Relaxed structures from a DFT study of these cases:
- interstitial O in Re2Al (I4/mmm)
- off-center O on Al's site in Re2Al (I4/mmm)
- off-center O on Re's site in Re2Al (I4/mmm)

They can include metastable forms and reference structures, such as a clean host or a free molecule. Learned potentials proposed many of the starting structures, and made any amorphous part.

A periodic cell (Al72ORe144), relaxed in r2SCAN:
217
Lattice="-8.9542 8.9542 -9.5645 -8.9542 -8.9542 -9.5645 -8.9542 8.9542 9.5645" pbc="T T T"
Re -17.908 0.012 -16.004
Al -16.424 -1.482 -14.359
Al -19.385 1.492 -14.358
Al -16.432 1.492 -14.358
Re -11.943 -2.977 -12.738
Re -17.908 0.004 -12.731
Re -14.928 0.004 -12.735
Re -11.94 0.002 -12.73
Re -17.908 2.981 -12.731
Re -14.928 2.981 -12.735
Re -11.94 2.983 -12.73
Re -20.887 5.963 -12.737
Re -17.908 5.963 -12.733
Re -14.93 5.963 -12.737
Re -11.943 5.962 -12.738
Re -16.417 -1.489 -11.186
Re -13.437 -1.488 -11.188
Re -16.417 1.492 -11.183
Re -13.435 1.492 -11.186
Re -19.4 4.474 -11.186
Re -16.417 4.474 -11.186
Re -13.437 4.473 -11.188
O -8.954 -7.462 -9.565
Al -8.954 -5.675 -9.565
Al -11.956 -2.971 -9.565
Al -8.954 -2.94 -9.565
Al -14.926 0.002 -9.565
Al -11.944 0.003 -9.565
Al -8.954 0.004 -9.565
Al -17.908 2.984 -9.565
Al -14.926 2.983 -9.565
Al -11.944 2.981 -9.565
Al -8.954 2.981 -9.565
Al -8.954 5.925 -9.565
Al -23.861 5.956 -9.565
Al -20.887 5.963 -9.565
Al -17.908 5.965 -9.565
Al -14.93 5.963 -9.565
Al -11.956 5.956 -9.565
Al -8.954 8.66 -9.565
Al -23.821 8.902 -9.565
Al -20.882 8.947 -9.565
Al -17.908 8.949 -9.565
Al -14.935 8.947 -9.565
Al -11.996 8.902 -9.565
Re -10.463 -4.457 -7.941
Re -7.445 -4.457 -7.941
Re -16.417 -1.489 -7.944
Re -13.437 -1.488 -7.941
Re -10.45 -1.488 -7.944
Re -7.459 -1.488 -7.944
Re -16.417 1.492 -7.946
Re -13.435 1.492 -7.943
Re -10.448 1.492 -7.946
Re -7.46 1.492 -7.946
Re -19.4 4.474 -7.944
Re -16.417 4.474 -7.944
Re -13.437 4.473 -7.941
Re -10.45 4.473 -7.944
Re -7.459 4.473 -7.944
Re -10.463 7.442 -7.941
Re -7.445 7.442 -7.941
Re -22.372 7.452 -7.934
Re -19.398 7.456 -7.941
Re -16.419 7.456 -7.941
Re -13.445 7.452 -7.934
Re -22.366 10.447 -7.947
Re -19.398 10.447 -7.946
Re -16.419 10.447 -7.946
Re -13.45 10.447 -7.947
Re -8.954 -5.981 -6.44
Re -11.943 -2.977 -6.391
Re -8.954 -2.981 -6.395
Re -17.908 0.004 -6.398
Re -14.928 0.004 -6.394
Re -11.94 0.002 -6.4
Re -8.954 0.002 -6.401
Re -17.908 2.981 -6.398
Re -14.928 2.981 -6.394
Re -11.94 2.983 -6.4
Re -8.954 2.982 -6.401
Re -20.887 5.963 -6.392
Re -17.908 5.963 -6.396
Re -14.93 5.963 -6.392
Re -11.943 5.962 -6.391
Re -8.954 5.965 -6.395
Re -23.868 8.963 -6.402
Re -20.884 8.954 -6.396
Re -17.908 8.954 -6.4
Re -14.932 8.954 -6.396
Re -11.949 8.963 -6.402
Al -10.439 -4.488 -4.794
Al -7.469 -4.488 -4.794
Al -16.424 -1.482 -4.77
Al -13.43 -1.489 -4.781
Al -10.443 -1.491 -4.783
Al -7.465 -1.491 -4.783
Al -4.479 -1.489 -4.781
Al -19.385 1.492 -4.771
Al -16.432 1.492 -4.771
Al -13.425 1.492 -4.785
Al -10.443 1.492 -4.785
Al -7.465 1.492 -4.785
Al -4.483 1.492 -4.785
Al -19.393 4.467 -4.77
Al -16.424 4.467 -4.77
Al -13.43 4.474 -4.781
Al -10.443 4.476 -4.783
Al -7.465 4.476 -4.783
Al -4.479 4.474 -4.781
Al -22.384 7.465 -4.784
Al -19.397 7.463 -4.782
Al -16.42 7.463 -4.782
Al -13.433 7.465 -4.784
Al -10.439 7.472 -4.794
Al -22.38 10.447 -4.779
Al -19.397 10.447 -4.78
Al -16.419 10.447 -4.78
Al -13.437 10.447 -4.779
Al -22.384 13.428 -4.784
Al -13.433 13.428 -4.784
Re -14.914 0.009 -3.163
Re -11.93 0 -3.169
Re -8.954 -0.001 -3.164
Re -5.978 0 -3.169
Re -2.995 0.009 -3.163
Re -14.914 2.975 -3.163
Re -11.93 2.985 -3.169
Re -8.954 2.985 -3.164
Re -5.978 2.985 -3.169
Re -2.995 2.975 -3.163
Re -17.908 5.974 -3.17
Re -14.919 5.977 -3.173
Re -11.933 5.976 -3.172
Re -8.954 5.976 -3.169
Re -5.976 5.976 -3.172
Re -17.908 8.957 -3.164
Re -14.923 8.956 -3.165
Re -11.934 8.958 -3.17
Re -17.908 11.937 -3.164
Re -14.923 11.937 -3.165
Re -11.934 11.935 -3.17
Re -17.908 14.92 -3.17
Re -14.919 14.916 -3.173
Re -17.908 0.012 -3.125
Re -17.908 2.973 -3.125
Re -13.418 -1.502 -1.631
Re -10.444 -1.498 -1.623
Re -7.464 -1.498 -1.623
Re -4.491 -1.502 -1.631
Re -16.302 1.492 -1.596
Re -13.412 1.492 -1.617
Re -10.443 1.492 -1.618
Re -7.465 1.492 -1.618
Re -4.496 1.492 -1.617
Re -1.607 1.492 -1.596
Re -19.418 4.497 -1.623
Re -16.399 4.497 -1.623
Re -13.418 4.487 -1.631
Re -10.444 4.483 -1.623
Re -7.464 4.483 -1.623
Re -4.491 4.487 -1.631
Re -19.404 7.466 -1.621
Re -16.413 7.466 -1.621
Re -13.426 7.466 -1.624
Re -10.446 7.465 -1.621
Re -19.402 10.447 -1.619
Re -16.414 10.447 -1.619
Re -13.427 10.447 -1.621
Re -10.446 10.447 -1.619
Re -19.404 13.427 -1.621
Re -16.413 13.427 -1.621
Re -13.426 13.427 -1.624
Al -14.867 3.037 0
Al -11.927 2.992 0
Al -8.954 2.99 0
Al -5.981 2.992 0
Al -3.041 3.037 0
Al -14.906 5.983 0
Al -11.933 5.976 0
Al -8.954 5.974 0
Al -5.976 5.976 0
Al -14.918 8.958 0
Al -11.937 8.956 0
Al -8.954 8.955 0
Al -14.918 11.935 0
Al -11.937 11.937 0
Re -16.302 1.492 1.596
Re -1.607 1.492 1.596
Re -13.418 4.487 1.631
Re -10.444 4.483 1.623
Re -7.464 4.483 1.623
Re -4.491 4.487 1.631
Re -13.426 7.466 1.624
Re -10.446 7.465 1.621
Re -13.427 10.447 1.621
Re -10.446 10.447 1.619
Re -13.426 13.427 1.624
Re -14.914 2.975 3.163
Re -11.93 2.985 3.169
Re -8.954 2.985 3.164
Re -5.978 2.985 3.169
Re -2.995 2.975 3.163
Re -14.919 5.977 3.173
Re -11.933 5.976 3.172
Re -8.954 5.976 3.169
Re -5.976 5.976 3.172
Re -14.923 8.956 3.165
Re -11.934 8.958 3.17
Re -14.923 11.937 3.165
Re -11.934 11.935 3.17
Re -14.919 14.916 3.173
Al -10.443 4.476 4.783
Al -7.465 4.476 4.783
Al -10.439 7.472 4.794
Re -10.463 7.442 7.941
Re -7.445 7.442 7.941

A periodic cell (Al71ORe144), relaxed in r2SCAN:
216
Lattice="-8.9542 8.9542 -9.5645 -8.9542 -8.9542 -9.5645 -8.9542 8.9542 9.5645" pbc="T T T"
Al -19.382 1.489 -14.375
Al -16.435 1.489 -14.375
Al -13.431 4.473 -14.348
Re -11.945 -2.978 -12.737
Re -14.932 0.002 -12.745
Re -11.945 0.002 -12.736
Re -17.908 2.976 -12.739
Re -14.932 2.978 -12.743
Re -11.944 2.981 -12.728
Re -20.884 5.96 -12.738
Re -17.908 5.96 -12.739
Re -14.933 5.96 -12.738
Re -11.934 5.972 -12.703
Re -13.441 -1.487 -11.192
Re -16.418 1.489 -11.188
Re -13.441 1.489 -11.189
Re -22.373 4.469 -11.19
Re -19.397 4.469 -11.189
Re -16.42 4.469 -11.189
Re -13.443 4.469 -11.19
O -8.954 -7.519 -9.565
Al -8.954 -5.719 -9.565
Al -11.959 -2.965 -9.565
Al -8.954 -2.939 -9.565
Al -14.93 -0.001 -9.565
Al -11.949 0.001 -9.565
Al -8.954 0.002 -9.565
Al -17.908 2.979 -9.565
Al -14.931 2.978 -9.565
Al -11.95 2.976 -9.565
Al -8.954 2.974 -9.565
Al -23.864 5.959 -9.565
Al -20.878 5.957 -9.565
Al -17.908 5.961 -9.565
Al -14.939 5.957 -9.565
Al -11.953 5.959 -9.565
Al -8.954 5.973 -9.565
Al -23.823 8.891 -9.565
Al -20.874 8.949 -9.565
Al -14.943 8.949 -9.565
Al -11.994 8.891 -9.565
Al -17.908 8.95 -9.565
Re -10.449 4.467 -7.951
Re -7.459 4.467 -7.951
Re -10.44 7.464 -7.974
Re -7.469 7.464 -7.974
Re -22.367 10.449 -7.955
Re -13.45 10.449 -7.955
Re -10.46 -4.452 -7.949
Re -7.449 -4.452 -7.949
Re -13.441 -1.487 -7.937
Re -10.452 -1.485 -7.94
Re -7.456 -1.485 -7.94
Re -16.418 1.489 -7.942
Re -13.441 1.489 -7.94
Re -10.451 1.489 -7.944
Re -7.457 1.489 -7.944
Re -22.373 4.469 -7.939
Re -19.397 4.469 -7.94
Re -16.42 4.469 -7.94
Re -13.443 4.469 -7.939
Re -22.362 7.451 -7.939
Re -19.395 7.454 -7.938
Re -16.421 7.454 -7.938
Re -13.454 7.451 -7.939
Re -19.395 10.45 -7.944
Re -16.421 10.45 -7.944
Re -8.954 -5.99 -6.46
Re -8.954 8.949 -6.469
Re -11.945 -2.978 -6.392
Re -8.954 -2.981 -6.398
Re -14.932 0.002 -6.384
Re -11.945 0.002 -6.394
Re -8.954 0.003 -6.399
Re -17.908 2.976 -6.39
Re -14.932 2.978 -6.386
Re -11.944 2.981 -6.401
Re -8.954 2.983 -6.408
Re -20.884 5.96 -6.391
Re -17.908 5.96 -6.39
Re -14.933 5.96 -6.391
Re -11.934 5.972 -6.426
Re -8.954 5.974 -6.43
Re -23.882 8.965 -6.437
Re -20.886 8.956 -6.401
Re -17.908 8.954 -6.398
Re -14.93 8.956 -6.401
Re -11.935 8.965 -6.437
Al -10.437 -4.496 -4.806
Al -7.471 -4.496 -4.806
Al -13.439 -1.488 -4.767
Al -10.444 -1.492 -4.784
Al -7.464 -1.492 -4.784
Al -4.47 -1.488 -4.767
Al -19.382 1.489 -4.754
Al -16.435 1.489 -4.754
Al -13.437 1.492 -4.771
Al -10.445 1.494 -4.785
Al -7.463 1.494 -4.785
Al -4.471 1.492 -4.771
Al -19.391 4.458 -4.759
Al -16.426 4.458 -4.759
Al -13.431 4.473 -4.781
Al -10.443 4.484 -4.797
Al -7.465 4.484 -4.797
Al -4.477 4.473 -4.781
Al -22.393 7.466 -4.797
Al -19.399 7.463 -4.781
Al -16.418 7.463 -4.781
Al -13.424 7.466 -4.797
Al -10.438 7.472 -4.81
Al -7.471 7.472 -4.81
Al -22.391 10.447 -4.794
Al -19.4 10.449 -4.78
Al -16.417 10.449 -4.78
Al -13.426 10.447 -4.794
Al -19.398 13.438 -4.767
Al -16.419 13.438 -4.767
Al -13.432 13.427 -4.784
Re -11.932 0.002 -3.163
Re -8.954 0 -3.166
Re -5.976 0.002 -3.163
Re -11.933 2.987 -3.168
Re -8.954 2.99 -3.171
Re -5.976 2.987 -3.168
Re -17.908 5.973 -3.166
Re -14.917 5.977 -3.172
Re -11.931 5.977 -3.181
Re -8.954 5.977 -3.178
Re -5.977 5.977 -3.181
Re -17.908 8.957 -3.166
Re -14.917 8.956 -3.171
Re -11.931 8.957 -3.18
Re -8.954 8.955 -3.171
Re -17.908 11.937 -3.157
Re -14.919 11.936 -3.163
Re -11.931 11.932 -3.178
Re -14.928 0.011 -3.127
Re -2.98 0.011 -3.127
Re -17.908 2.964 -3.104
Re -14.928 2.968 -3.132
Re -2.98 2.968 -3.132
Re -17.908 14.928 -3.135
Re -14.929 14.926 -3.139
Re -13.408 -1.503 -1.626
Re -10.441 -1.5 -1.626
Re -7.467 -1.5 -1.626
Re -4.5 -1.503 -1.626
Re -13.413 1.494 -1.61
Re -10.441 1.496 -1.621
Re -7.467 1.496 -1.621
Re -4.496 1.494 -1.61
Re -19.414 4.503 -1.615
Re -16.403 4.503 -1.615
Re -13.416 4.491 -1.63
Re -10.443 4.485 -1.627
Re -7.465 4.485 -1.627
Re -4.492 4.491 -1.63
Re -19.407 7.469 -1.624
Re -16.41 7.469 -1.624
Re -13.422 7.467 -1.628
Re -10.445 7.464 -1.625
Re -7.463 7.464 -1.625
Re -19.406 10.443 -1.621
Re -16.411 10.443 -1.621
Re -13.422 10.443 -1.625
Re -10.445 10.444 -1.623
Re -19.403 13.421 -1.613
Re -16.414 13.421 -1.613
Re -16.348 1.46 -1.545
Re -1.56 1.46 -1.545
Al -14.869 3.032 0
Al -11.924 2.997 0
Al -8.954 2.994 0
Al -5.985 2.997 0
Al -3.039 3.032 0
Al -14.904 5.989 0
Al -11.93 5.979 0
Al -8.954 5.976 0
Al -5.979 5.979 0
Al -14.914 8.956 0
Al -11.933 8.953 0
Al -8.954 8.952 0
Al -14.912 11.93 0
Al -11.932 11.933 0
Re -16.348 1.46 1.545
Re -1.56 1.46 1.545
Re -13.416 4.491 1.63
Re -10.443 4.485 1.627
Re -7.465 4.485 1.627
Re -4.492 4.491 1.63
Re -13.422 7.467 1.628
Re -10.445 7.464 1.625
Re -7.463 7.464 1.625
Re -13.422 10.443 1.625
Re -10.445 10.444 1.623
Re -14.928 2.968 3.132
Re -2.98 2.968 3.132
Re -14.929 14.926 3.139
Re -11.933 2.987 3.168
Re -8.954 2.99 3.171
Re -5.976 2.987 3.168
Re -14.917 5.977 3.172
Re -11.931 5.977 3.181
Re -8.954 5.977 3.178
Re -5.977 5.977 3.181
Re -14.917 8.956 3.171
Re -11.931 8.957 3.18
Re -8.954 8.955 3.171
Re -14.919 11.936 3.163
Re -11.931 11.932 3.178
Al -10.438 7.472 4.81
Al -7.471 7.472 4.81
Re -8.954 8.949 6.469
Re -10.44 7.464 7.974
Re -7.469 7.464 7.974

A periodic cell (Al72ORe143), relaxed in r2SCAN:
216
Lattice="-8.9542 8.9542 -9.5645 -8.9542 -8.9542 -9.5645 -8.9542 8.9542 9.5645" pbc="T T T"
Al -13.444 -1.487 -14.356
Al -13.44 1.492 -14.355
Al -16.402 1.492 -14.338
Re -11.955 -2.967 -12.729
Re -14.922 0 -12.726
Re -11.943 0.005 -12.735
Re -17.905 2.988 -12.723
Re -14.922 2.985 -12.726
Re -11.943 2.979 -12.735
Re -20.893 5.971 -12.726
Re -17.908 5.971 -12.726
Re -14.918 5.975 -12.725
Re -11.955 5.952 -12.729
Re -13.433 -1.486 -11.178
Re -16.415 1.492 -11.183
Re -13.431 1.492 -11.18
Re -19.401 4.478 -11.183
Re -16.414 4.479 -11.181
Re -13.433 4.471 -11.178
Al -11.939 -2.976 -9.565
Al -8.954 -2.976 -9.565
Al -14.927 0.003 -9.56
Al -11.938 0.003 -9.561
Al -8.955 0.003 -9.561
Al -17.908 2.985 -9.566
Al -14.927 2.982 -9.56
Al -11.938 2.982 -9.561
Al -8.955 2.982 -9.561
Al -20.89 5.966 -9.56
Al -17.911 5.966 -9.56
Al -14.923 5.97 -9.559
Al -11.939 5.961 -9.565
Al -8.954 5.961 -9.565
Al -20.89 8.955 -9.561
Al -17.911 8.955 -9.561
Re -7.489 -7.462 -7.971
Re -10.447 -4.505 -7.971
Re -7.477 -4.492 -7.962
Re -13.416 7.477 -7.962
Re -10.447 7.489 -7.971
Re -7.477 7.477 -7.962
Re -13.432 -1.491 -7.945
Re -10.447 -1.493 -7.943
Re -7.461 -1.491 -7.945
Re -16.421 1.492 -7.944
Re -13.434 1.492 -7.939
Re -10.447 1.492 -7.942
Re -7.459 1.492 -7.939
Re -19.401 4.473 -7.944
Re -16.42 4.473 -7.941
Re -13.432 4.476 -7.945
Re -10.447 4.478 -7.943
Re -7.461 4.476 -7.945
Re -22.384 7.461 -7.945
Re -19.401 7.459 -7.939
Re -16.417 7.461 -7.945
Re -22.386 10.447 -7.943
Re -19.401 10.447 -7.942
Re -16.416 10.447 -7.943
Re -10.447 10.447 -7.769
Re -8.94 -5.955 -6.368
Re -11.938 -2.994 -6.412
Re -8.955 -2.994 -6.412
Re -14.929 -0.001 -6.394
Re -11.94 -0.002 -6.404
Re -8.953 -0.002 -6.404
Re -17.915 2.978 -6.393
Re -14.929 2.986 -6.394
Re -11.94 2.987 -6.404
Re -8.953 2.987 -6.404
Re -20.894 5.964 -6.394
Re -17.907 5.964 -6.394
Re -14.922 5.971 -6.412
Re -11.938 5.979 -6.412
Re -8.955 5.979 -6.412
Re -11.954 8.94 -6.368
Re -8.94 8.94 -6.368
Re -23.887 8.955 -6.412
Re -20.895 8.953 -6.404
Re -17.906 8.953 -6.404
Re -14.914 8.955 -6.412
Al -10.447 -4.463 -4.773
Al -7.453 -4.468 -4.775
Al -4.49 -4.483 -4.792
Al -13.426 -1.505 -4.792
Al -10.447 -1.501 -4.79
Al -7.468 -1.505 -4.792
Al -16.421 1.492 -4.775
Al -13.432 1.492 -4.781
Al -10.447 1.492 -4.787
Al -7.461 1.492 -4.781
Al -4.472 1.492 -4.775
Al -19.401 4.472 -4.775
Al -16.434 4.459 -4.766
Al -13.426 4.49 -4.792
Al -10.447 4.485 -4.79
Al -7.468 4.49 -4.792
Al -10.447 7.448 -4.773
Al -19.401 7.461 -4.781
Al -16.404 7.468 -4.792
Al -13.44 7.453 -4.775
Al -7.453 7.453 -4.775
Al -19.401 10.447 -4.787
Al -16.408 10.447 -4.79
Al -13.445 10.447 -4.773
Al -10.447 10.447 -4.761
Re -14.906 -0.016 -3.165
Re -11.934 -0.004 -3.171
Re -8.96 -0.004 -3.171
Re -5.987 -0.016 -3.165
Re -14.906 3.001 -3.165
Re -11.934 2.988 -3.171
Re -8.96 2.988 -3.171
Re -5.987 3.001 -3.165
Re -17.892 5.987 -3.165
Re -14.929 5.964 -3.161
Re -11.939 5.968 -3.162
Re -8.954 5.968 -3.162
Re -5.964 5.964 -3.161
Re -17.905 8.96 -3.171
Re -14.925 8.954 -3.162
Re -11.942 8.951 -3.159
Re -8.951 8.951 -3.159
Re -17.905 11.934 -3.171
Re -14.925 11.939 -3.162
Re -11.942 11.942 -3.159
Re -17.892 14.906 -3.165
Re -14.929 14.929 -3.161
Re -2.964 0.021 -3.113
Re -17.929 2.964 -3.113
Re -2.964 2.964 -3.113
Re -16.37 1.492 -1.667
Re -4.523 1.492 -1.667
Re -19.401 4.523 -1.667
Re -13.425 -1.494 -1.614
Re -10.447 -1.492 -1.616
Re -7.468 -1.494 -1.614
Re -4.48 -1.496 -1.602
Re -13.414 1.492 -1.624
Re -10.447 1.492 -1.621
Re -7.48 1.492 -1.624
Re -16.413 4.48 -1.602
Re -13.425 4.479 -1.614
Re -10.447 4.477 -1.616
Re -7.468 4.479 -1.614
Re -4.48 4.48 -1.602
Re -19.401 7.48 -1.624
Re -16.415 7.468 -1.614
Re -13.433 7.46 -1.616
Re -10.447 7.461 -1.619
Re -7.46 7.46 -1.616
Re -19.401 10.447 -1.621
Re -16.417 10.447 -1.616
Re -13.432 10.447 -1.619
Re -10.447 10.447 -1.619
Re -19.401 13.414 -1.624
Re -16.415 13.425 -1.614
Re -13.433 13.433 -1.616
O -1.492 1.492 -0.269
Al -2.908 0.077 -0.094
Al -17.985 2.908 -0.094
Al -2.908 2.908 -0.094
Al -14.915 0 0
Al -5.978 0 0
Al -14.915 2.985 0
Al -11.936 2.984 0.003
Al -8.957 2.984 0.003
Al -5.978 2.985 0
Al -14.924 5.969 0.006
Al -11.936 5.973 0.004
Al -8.957 5.973 0.004
Al -5.969 5.969 0.006
Al -14.92 8.957 0.004
Al -11.939 8.954 -0.001
Al -8.954 8.954 -0.001
Al -14.92 11.936 0.004
Al -11.939 11.939 -0.001
Al -14.924 14.924 0.006
Re -4.45 1.492 1.594
Re -13.43 4.478 1.62
Re -10.447 4.48 1.626
Re -7.463 4.478 1.62
Re -4.462 4.462 1.602
Re -13.428 7.466 1.623
Re -10.447 7.466 1.621
Re -7.466 7.466 1.623
Re -13.427 10.447 1.621
Re -10.447 10.447 1.616
Re -13.428 13.428 1.623
Re -14.933 2.984 3.152
Re -11.941 2.986 3.161
Re -8.952 2.986 3.161
Re -5.96 2.984 3.152
Re -2.999 2.999 3.197
Re -14.925 5.968 3.152
Re -11.94 5.975 3.17
Re -8.953 5.975 3.17
Re -5.968 5.968 3.152
Re -14.918 8.953 3.17
Re -11.933 8.961 3.171
Re -8.961 8.961 3.171
Re -14.918 11.94 3.17
Re -11.933 11.933 3.171
Re -14.925 14.925 3.152
Al -10.447 4.478 4.784
Al -7.449 4.471 4.773
Al -4.486 4.486 4.789
Al -13.414 7.48 4.798
Al -10.447 7.467 4.79
Al -7.48 7.48 4.798
Al -10.447 10.447 4.828
Al -13.414 13.414 4.798
Re -8.975 8.975 6.452
Re -10.447 7.416 7.897
Re -7.459 7.459 7.962
Al -9.031 9.031 9.471

A periodic cell (Al72ORe143), relaxed in r2SCAN:
216
Lattice="-8.9542 8.9542 -9.5645 -8.9542 -8.9542 -9.5645 -8.9542 8.9542 9.5645" pbc="T T T"
Re -19.401 1.496 -17.409
Al -13.439 -1.487 -14.352
Al -19.401 1.494 -14.35
Al -13.437 1.492 -14.352
Al -13.443 4.465 -14.355
Al -13.413 -4.494 -14.324
Al -16.414 1.494 -14.348
Re -11.955 -2.97 -12.713
Re -14.925 0.001 -12.73
Re -11.943 0.004 -12.733
Re -17.908 2.986 -12.728
Re -14.926 2.983 -12.727
Re -11.941 2.976 -12.734
Re -11.943 5.943 -12.74
Re -20.893 5.969 -12.728
Re -17.908 5.969 -12.728
Re -14.919 5.972 -12.725
Re -13.437 -1.483 -11.176
Re -16.419 1.492 -11.185
Re -13.434 1.491 -11.182
Re -19.401 4.477 -11.185
Re -16.417 4.477 -11.182
Re -13.432 4.47 -11.183
Al -8.992 -8.895 -9.586
Al -11.942 -2.971 -9.564
Al -14.931 0.005 -9.559
Al -11.942 0.007 -9.558
Al -8.951 0.007 -9.558
Al -17.91 2.983 -9.563
Al -14.929 2.982 -9.561
Al -11.944 2.978 -9.558
Al -8.949 2.978 -9.558
Al -11.953 5.946 -9.555
Al -20.891 5.968 -9.564
Al -17.911 5.968 -9.564
Al -14.922 5.969 -9.566
Al -23.868 8.948 -9.563
Al -14.934 8.948 -9.563
Al -20.889 8.952 -9.564
Al -17.913 8.952 -9.564
Re -7.468 -7.456 -7.965
Re -10.447 -4.491 -7.979
Re -7.472 -4.485 -7.963
Re -13.426 7.468 -7.954
Re -10.447 7.472 -7.982
Re -7.467 7.468 -7.954
Re -13.434 -1.489 -7.941
Re -10.447 -1.491 -7.946
Re -7.459 -1.489 -7.941
Re -16.422 1.491 -7.941
Re -13.437 1.494 -7.937
Re -10.447 1.493 -7.94
Re -7.456 1.494 -7.937
Re -22.382 4.475 -7.942
Re -19.401 4.475 -7.947
Re -16.42 4.475 -7.942
Re -13.437 4.474 -7.939
Re -10.447 4.476 -7.942
Re -7.456 4.474 -7.939
Re -22.383 7.458 -7.944
Re -19.401 7.455 -7.94
Re -16.419 7.458 -7.944
Re -22.382 10.445 -7.946
Re -19.401 10.444 -7.945
Re -16.419 10.445 -7.946
Re -11.951 -5.951 -6.391
Re -8.942 -5.951 -6.391
Re -11.935 -2.993 -6.413
Re -8.958 -2.993 -6.413
Re -14.931 0.002 -6.395
Re -11.941 -0.001 -6.401
Re -8.953 -0.001 -6.401
Re -20.889 2.983 -6.394
Re -17.913 2.983 -6.394
Re -14.933 2.985 -6.39
Re -11.94 2.986 -6.4
Re -8.953 2.986 -6.4
Re -23.875 5.97 -6.403
Re -20.892 5.962 -6.389
Re -17.91 5.962 -6.389
Re -14.926 5.97 -6.403
Re -11.936 5.977 -6.411
Re -8.958 5.977 -6.411
Re -11.951 8.943 -6.396
Re -8.942 8.943 -6.396
Re -23.883 8.958 -6.413
Re -20.893 8.95 -6.403
Re -17.908 8.95 -6.403
Re -14.919 8.958 -6.413
Al -10.447 -4.472 -4.78
Al -7.456 -4.47 -4.778
Al -13.433 -1.498 -4.786
Al -10.447 -1.499 -4.787
Al -7.46 -1.498 -4.786
Al -4.476 -1.496 -4.776
Al -19.401 1.545 -4.75
Al -16.431 1.497 -4.761
Al -13.434 1.493 -4.78
Al -10.447 1.493 -4.784
Al -7.459 1.493 -4.78
Al -4.462 1.497 -4.761
Al -19.401 4.463 -4.763
Al -16.435 4.461 -4.76
Al -13.427 4.488 -4.788
Al -10.447 4.484 -4.787
Al -7.466 4.488 -4.788
Al -19.401 7.458 -4.776
Al -16.408 7.467 -4.787
Al -13.436 7.457 -4.781
Al -10.447 7.46 -4.784
Al -7.457 7.457 -4.781
Al -19.401 10.443 -4.786
Al -16.411 10.446 -4.787
Al -13.433 10.448 -4.783
Al -19.401 13.421 -4.789
Al -16.405 13.419 -4.791
Re -14.929 -0.009 -3.168
Re -11.937 -0.002 -3.172
Re -8.956 -0.002 -3.172
Re -5.965 -0.009 -3.168
Re -14.909 3.001 -3.16
Re -11.935 2.988 -3.17
Re -8.958 2.988 -3.17
Re -5.984 3.001 -3.16
Re -14.926 5.968 -3.16
Re -11.937 5.972 -3.165
Re -8.956 5.972 -3.165
Re -5.967 5.968 -3.16
Re -17.905 8.958 -3.169
Re -14.922 8.955 -3.166
Re -11.939 8.955 -3.167
Re -8.954 8.955 -3.167
Re -17.907 11.931 -3.169
Re -14.921 11.937 -3.162
Re -11.94 11.941 -3.164
Re -17.904 14.897 -3.176
Re -14.928 14.926 -3.16
Re -2.947 0.018 -3.129
Re -17.909 2.974 -3.086
Re -2.984 2.974 -3.086
Re -17.893 5.984 -3.149
Re -19.401 4.515 -1.662
Re -19.401 16.29 -1.663
Re -13.43 -1.491 -1.621
Re -10.447 -1.492 -1.622
Re -7.463 -1.491 -1.621
Re -4.467 -1.484 -1.603
Re -16.357 1.515 -1.633
Re -13.419 1.491 -1.624
Re -10.447 1.491 -1.625
Re -7.475 1.491 -1.624
Re -4.536 1.515 -1.633
Re -16.399 4.488 -1.591
Re -13.422 4.481 -1.615
Re -10.447 4.48 -1.619
Re -7.471 4.481 -1.615
Re -4.494 4.488 -1.591
Re -19.401 7.483 -1.62
Re -16.41 7.471 -1.611
Re -13.429 7.464 -1.618
Re -10.447 7.465 -1.62
Re -7.464 7.464 -1.618
Re -19.401 10.444 -1.617
Re -16.414 10.445 -1.617
Re -13.429 10.446 -1.62
Re -10.447 10.446 -1.621
Re -19.401 13.408 -1.614
Re -16.415 13.425 -1.618
Re -13.431 13.431 -1.617
Al -17.96 2.929 -0.062
Al -2.933 2.929 -0.062
Al -2.947 0.059 -0.022
Al -14.908 2.991 0.005
Al -11.933 2.984 0.001
Al -8.96 2.984 0.001
Al -5.985 2.991 0.005
Al -17.906 5.984 0
Al -14.914 5.978 0.008
Al -11.934 5.976 0.005
Al -8.96 5.976 0.005
Al -5.979 5.978 0.008
Al -14.916 8.959 0.005
Al -11.937 8.956 0.001
Al -8.956 8.956 0.001
Al -14.919 11.936 0.003
Al -11.937 11.937 0.001
Al -17.894 14.9 0.01
Al -14.926 14.923 -0.001
Re -4.471 1.498 1.6
Re -13.428 4.478 1.62
Re -10.447 4.48 1.624
Re -7.465 4.478 1.62
Re -4.467 4.469 1.602
Re -13.424 7.469 1.628
Re -10.447 7.471 1.628
Re -7.469 7.469 1.628
Re -13.425 10.445 1.624
Re -10.447 10.443 1.622
Re -14.931 2.982 3.153
Re -11.941 2.983 3.161
Re -8.952 2.983 3.161
Re -5.962 2.982 3.153
Re -14.927 5.966 3.154
Re -11.94 5.972 3.169
Re -8.954 5.972 3.169
Re -5.966 5.966 3.154
Re -14.917 8.956 3.17
Re -11.934 8.961 3.188
Re -8.96 8.961 3.188
Re -14.915 11.939 3.174
Al -4.483 4.484 4.786
Al -10.447 7.463 4.784
Al -7.462 7.458 4.789
Re -8.992 8.973 6.435
O -10.447 9.38 7.871
Re -7.472 7.471 7.962
